Relaxed point defects in As2Te3 (R-3m)

Each is one defect in a periodic cell, named by the atoms that it adds and removes. Nearby atoms may have rearranged, and its site needn't be the most stable one. Unless it was free, the lattice is the bulk crystal's, which may come from another functional.

Li in place of one As atom (As19LiTe30, charge -2), relaxed in r2SCAN+rVV10:
50
Lattice="10.1192 -3.5054 0 -4.0477 2.3369 -9.9882 0 14.0216 0" pbc="T T T"
Te -0.023 9.353 -9.971
Te -2.012 12.864 -9.982
As -2.04 8.195 -8.23
As 1.992 8.193 -8.21
As 6.074 8.155 -8.22
As -1.935 15.092 -8.166
Li 2.029 1.167 -8.062
As 0.039 4.682 -8.078
As 3.984 4.677 -8.098
As -0.012 11.716 -8.071
As 4.122 11.681 -8.099
As 6.08 1.103 -7.96
Te 1.999 3.567 -6.559
Te 4.044 7.029 -6.597
Te -0.042 7.053 -6.569
Te -2.058 10.514 -6.582
Te 6.061 10.501 -6.585
Te 4.074 -0.011 -6.538
Te -1.992 3.522 -6.486
Te 6.031 3.531 -6.519
Te 2.015 10.551 -6.533
Te -0.05 14.024 -6.549
Te 6.097 -1.189 -3.463
Te 0.006 2.321 -3.462
Te 8.084 2.316 -3.466
Te 6.07 5.829 -3.485
Te 2.045 5.851 -3.459
Te -0.006 9.332 -3.46
Te 4.082 9.366 -3.456
Te 2.032 12.853 -3.477
Te 4.041 2.318 -3.429
Te 8.104 9.343 -3.448
As 8.015 4.715 -1.924
As 1.958 8.106 -1.88
As 4.11 11.674 -1.865
As 8.132 -2.309 -1.838
As 2.105 1.145 -1.809
As 6.124 1.156 -1.83
As -0.066 4.596 -1.789
As 3.984 4.683 -1.827
As 6.097 8.304 -1.834
As 0.023 11.741 -1.835
Te 6.075 10.552 -0.054
Te -0.001 0.011 -0.012
Te 4.076 0 -0.003
Te 8.082 0 -0.043
Te 2.008 3.52 -0.049
Te 6.06 3.516 -0.003
Te -0.006 7.006 -0.039
Te 8.081 7.011 -0.012

Li in place of one As atom (As19LiTe30), relaxed in r2SCAN+rVV10:
50
Lattice="10.1192 -3.5054 0 -4.0477 2.3369 -9.9882 0 14.0216 0" pbc="T T T"
Te -0.014 2.342 -9.986
Te -0.026 9.302 -9.953
Te -1.994 12.845 -9.98
Te -2.063 5.878 -9.927
Te 4.037 9.292 -9.925
Te 6.04 12.842 -9.907
Li 2.016 1.412 -8.355
As -2.206 15.347 -8.306
As 6.192 1.391 -8.231
As 2.08 8.09 -8.177
As 0.153 11.626 -8.166
As 3.99 4.645 -8.139
As 6.049 8.22 -8.127
As -1.966 8.288 -8.055
As 3.936 11.598 -8.074
As 0.046 4.696 -8.023
Te -2.061 3.553 -6.553
Te 4.068 6.983 -6.573
Te 2.027 10.348 -6.564
Te 3.435 -0.062 -6.465
Te 6.014 3.507 -6.518
Te 2.004 3.587 -6.544
Te -0.028 7.046 -6.504
Te 6.042 10.547 -6.532
Te -1.979 10.579 -6.505
Te 0.601 13.885 -6.461
Te 6.038 -1.159 -3.564
Te 0.031 2.33 -3.493
Te 8.1 2.3 -3.452
Te 6.099 5.788 -3.499
Te 8.152 9.314 -3.507
Te 3.991 2.28 -3.428
Te 2.044 5.868 -3.443
Te 0.007 9.308 -3.413
Te 4.088 9.346 -3.401
Te 2.044 12.748 -3.343
As 8.059 -2.23 -2.097
As 4.112 4.761 -1.996
As 6.04 1.214 -1.868
As 8.082 4.647 -1.829
As -0.069 4.678 -1.806
As 1.997 8.127 -1.778
As 6.108 8.35 -1.843
As 0.051 11.621 -1.829
As 4.002 11.678 -1.784
As 2.024 1.173 -1.743
Te 8.103 -0.012 -0.068
Te 6.047 3.461 -0.025
Te -0.001 7.014 -0.017
Te 6.141 10.475 -0.019
